Relaxed surfaces of NiV2O6 (P-1)

Miller indices refer to the conventional cell with roughly a = 4.8 Å, b = 7.1 Å, c = 8.8 Å, alpha = 102.2°, beta = 90.2°, gamma = 94.1°. A slab's termination, or an adsorbate's site, needn't be the most stable one. Unless it was free, the lattice is the bulk crystal's, which may come from another functional.

A (010) slab (6 Ni, 36 O and 12 V atoms, net moment 12 μB), relaxed in r2SCAN:
54
Lattice="4.7734 0 0 0.0188 8.7478 0 0 0 28.8004" pbc="T T F"
O 3.488 2.909 7.312
O 0.898 4.526 7.547
O 0.912 1.317 7.592
V 0.149 2.927 7.974
O 1.997 7.279 8.306
V 1.515 0.196 8.799
V 1.497 5.621 8.784
O 2.696 0.953 9.633
O 2.652 4.828 9.617
O 0.006 2.968 9.695
O 0.216 5.889 9.877
O 0.277 8.701 9.913
Ni 4.115 1.475 10.865
Ni 4.12 4.42 10.916
Ni 4.313 7.315 11.04
O 3.206 2.931 11.882
O 3.337 5.91 11.997
O 0.873 1.798 12.056
O 1.047 7.086 12.144
O 3.555 0.008 12.169
O 1.011 4.43 12.362
V 1.813 2.833 12.864
V 1.902 5.956 12.934
V 3.383 0.045 13.849
O 2.503 1.525 14.205
O 2.89 4.425 14.185
O 2.544 7.315 14.26
O 0.482 5.91 14.541
O 0.117 0.052 14.616
O 0.505 2.952 14.596
V 4.398 4.432 14.951
V 1.195 1.644 15.937
V 1.125 7.269 15.867
O 1.997 0.047 16.439
O 4.226 4.469 16.632
O 2.134 2.68 16.744
O 1.979 6.139 16.656
O 4.463 7.315 16.804
O 4.575 1.546 16.918
Ni 3.486 5.91 17.761
Ni 3.661 0.057 17.884
Ni 3.666 3.002 17.935
O 2.75 4.524 18.888
O 2.81 7.336 18.924
O 3.002 1.51 19.106
O 0.312 3.524 19.168
O 0.374 8.397 19.184
V 1.493 4.281 20.002
V 1.529 7.604 20.016
O 1.03 5.946 20.494
V 2.859 1.55 20.826
O 2.096 3.16 21.209
O 2.129 8.699 21.253
O 4.293 1.568 21.489

A (010) slab with NH3 added as an adsorbate (3 H, 1 N, 12 Ni, 72 O and 24 V atoms, net moment 24 μB), relaxed in r2SCAN with the first 84 atoms held:
112
Lattice="-9.5468 0 0 4.7546 -8.7478 0 0 0 28.8004" pbc="T T F"
O -6.078 -5.838 6.062
O -1.304 -5.838 6.062
O -3.88 -7.43 6.342
O 0.893 -7.43 6.342
O -3.894 -4.222 6.297
O 0.879 -4.222 6.297
V -4.644 -5.821 6.724
V 0.13 -5.821 6.724
O -7.569 -1.469 7.056
O -2.795 -1.469 7.056
V -3.277 -8.551 7.549
V 1.496 -8.551 7.549
V -3.295 -3.127 7.534
V 1.478 -3.127 7.534
O -2.096 -7.795 8.383
O 2.677 -7.795 8.383
O -4.786 -5.78 8.445
O -0.013 -5.78 8.445
O -6.913 -3.92 8.367
O -2.14 -3.92 8.367
O -4.576 -2.859 8.627
O 0.197 -2.859 8.627
O -9.289 -0.047 8.663
O -4.515 -0.047 8.663
Ni -5.45 -7.272 9.615
Ni -0.677 -7.272 9.615
Ni -5.446 -4.328 9.666
Ni -0.672 -4.328 9.666
Ni -5.252 -1.433 9.79
Ni -0.479 -1.433 9.79
O -6.359 -5.817 10.632
O -1.586 -5.817 10.632
O -6.229 -2.838 10.747
O -1.455 -2.838 10.747
O -3.919 -6.95 10.806
O 0.855 -6.95 10.806
O -1.238 -8.739 10.919
O 3.536 -8.739 10.919
O -8.519 -1.662 10.894
O -3.745 -1.662 10.894
O -3.782 -4.318 11.112
O 0.992 -4.318 11.112
V -2.979 -5.914 11.614
V 1.794 -5.914 11.614
V -7.664 -2.792 11.684
V -2.89 -2.792 11.684
V -1.409 -8.703 12.599
V 3.364 -8.703 12.599
O -6.675 -4.323 12.935
O -1.902 -4.323 12.935
O -2.29 -7.223 12.955
O 2.484 -7.223 12.955
O -7.021 -1.433 13.01
O -2.248 -1.433 13.01
O -4.287 -5.796 13.346
O 0.486 -5.796 13.346
O -4.31 -2.838 13.291
O 0.464 -2.838 13.291
O -4.675 -8.696 13.366
O 0.098 -8.696 13.366
V -5.168 -4.316 13.701
V -0.394 -4.316 13.701
V -8.441 -1.479 14.617
V -3.668 -1.479 14.617
V -3.598 -7.104 14.687
V 1.176 -7.104 14.687
O -2.795 -8.701 15.189
O 1.978 -8.701 15.189
O -5.339 -4.279 15.382
O -0.566 -4.279 15.382
O -7.586 -2.609 15.406
O -2.813 -2.609 15.406
O -2.658 -6.068 15.494
O 2.115 -6.068 15.494
O -5.103 -1.433 15.554
O -0.329 -1.433 15.554
O -4.991 -7.202 15.668
O -0.217 -7.202 15.668
Ni -6.079 -2.837 16.511
Ni -1.306 -2.837 16.511
Ni -1.131 -8.691 16.634
Ni 3.642 -8.691 16.634
Ni -5.9 -5.746 16.685
Ni -1.126 -5.746 16.685
O -6.817 -4.232 17.638
O -2.056 -4.216 17.574
O -6.751 -1.423 17.622
O -1.981 -1.403 17.675
O -1.811 -7.231 17.948
O 2.996 -7.236 17.878
O -4.486 -5.251 17.94
O 0.292 -5.24 17.914
O -9.189 -0.328 17.945
O -4.41 -0.32 17.92
V 1.47 -4.481 18.744
V -3.295 -4.436 18.71
V -8.024 -1.17 18.726
V -3.268 -1.123 18.754
O -3.782 -2.768 19.217
O 1.002 -2.827 19.228
V 2.84 -7.197 19.588
V -1.913 -7.189 19.71
O -2.583 -5.446 19.906
O -7.327 -0.184 19.949
O 2.071 -5.603 19.972
O -2.673 -0.03 20.017
O -5.28 -7.18 20.305
O -0.436 -7.174 20.264
H -3.802 -7.175 21.594
N -2.797 -7.172 21.76
H -2.542 -7.998 22.286
H -2.544 -6.34 22.278

A (010) slab (12 Ni, 72 O and 24 V atoms, net moment 24 μB), relaxed in HSE06+D4 with the first 84 atoms held:
108
Lattice="-9.5468 0 0 4.7546 -8.7478 0 0 0 28.8004" pbc="T T F"
O -6.078 -5.838 6.062
O -1.304 -5.838 6.062
O -3.88 -7.43 6.342
O 0.893 -7.43 6.342
O -3.894 -4.222 6.297
O 0.879 -4.222 6.297
V -4.644 -5.821 6.724
V 0.13 -5.821 6.724
O -7.569 -1.469 7.056
O -2.795 -1.469 7.056
V -3.277 -8.551 7.549
V 1.496 -8.551 7.549
V -3.295 -3.127 7.534
V 1.478 -3.127 7.534
O -2.096 -7.795 8.383
O 2.677 -7.795 8.383
O -4.786 -5.78 8.445
O -0.013 -5.78 8.445
O -6.913 -3.92 8.367
O -2.14 -3.92 8.367
O -4.576 -2.859 8.627
O 0.197 -2.859 8.627
O -9.289 -0.047 8.663
O -4.515 -0.047 8.663
Ni -5.45 -7.272 9.615
Ni -0.677 -7.272 9.615
Ni -5.446 -4.328 9.666
Ni -0.672 -4.328 9.666
Ni -5.252 -1.433 9.79
Ni -0.479 -1.433 9.79
O -6.359 -5.817 10.632
O -1.586 -5.817 10.632
O -6.229 -2.838 10.747
O -1.455 -2.838 10.747
O -3.919 -6.95 10.806
O 0.855 -6.95 10.806
O -1.238 -8.739 10.919
O 3.536 -8.739 10.919
O -8.519 -1.662 10.894
O -3.745 -1.662 10.894
O -3.782 -4.318 11.112
O 0.992 -4.318 11.112
V -2.979 -5.914 11.614
V 1.794 -5.914 11.614
V -7.664 -2.792 11.684
V -2.89 -2.792 11.684
V -1.409 -8.703 12.599
V 3.364 -8.703 12.599
O -6.675 -4.323 12.935
O -1.902 -4.323 12.935
O -2.29 -7.223 12.955
O 2.484 -7.223 12.955
O -7.021 -1.433 13.01
O -2.248 -1.433 13.01
O -4.287 -5.796 13.346
O 0.486 -5.796 13.346
O -4.31 -2.838 13.291
O 0.464 -2.838 13.291
O -4.675 -8.696 13.366
O 0.098 -8.696 13.366
V -5.168 -4.316 13.701
V -0.394 -4.316 13.701
V -8.441 -1.479 14.617
V -3.668 -1.479 14.617
V -3.598 -7.104 14.687
V 1.176 -7.104 14.687
O -2.795 -8.701 15.189
O 1.978 -8.701 15.189
O -5.339 -4.279 15.382
O -0.566 -4.279 15.382
O -7.586 -2.609 15.406
O -2.813 -2.609 15.406
O -2.658 -6.068 15.494
O 2.115 -6.068 15.494
O -5.103 -1.433 15.554
O -0.329 -1.433 15.554
O -4.991 -7.202 15.668
O -0.217 -7.202 15.668
Ni -6.079 -2.837 16.511
Ni -1.306 -2.837 16.511
Ni -1.131 -8.691 16.634
Ni 3.642 -8.691 16.634
Ni -5.9 -5.746 16.685
Ni -1.126 -5.746 16.685
O -6.85 -4.241 17.665
O -2.076 -4.241 17.665
O -6.793 -1.396 17.713
O -2.019 -1.396 17.713
O -1.788 -7.228 17.883
O 2.985 -7.228 17.883
O -4.494 -5.171 17.956
O 0.279 -5.171 17.956
O -9.202 -0.404 17.993
O -4.429 -0.404 17.993
V -3.306 -4.462 18.781
V 1.467 -4.462 18.781
V -8.042 -1.155 18.812
V -3.268 -1.155 18.812
O -3.738 -2.809 19.299
O 1.036 -2.809 19.299
V -1.948 -7.195 19.584
V 2.826 -7.195 19.584
O -2.725 -5.602 19.961
O 2.048 -5.602 19.961
O -7.454 -0.033 20.014
O -2.681 -0.033 20.014
O -5.312 -7.17 20.254
O -0.539 -7.17 20.254
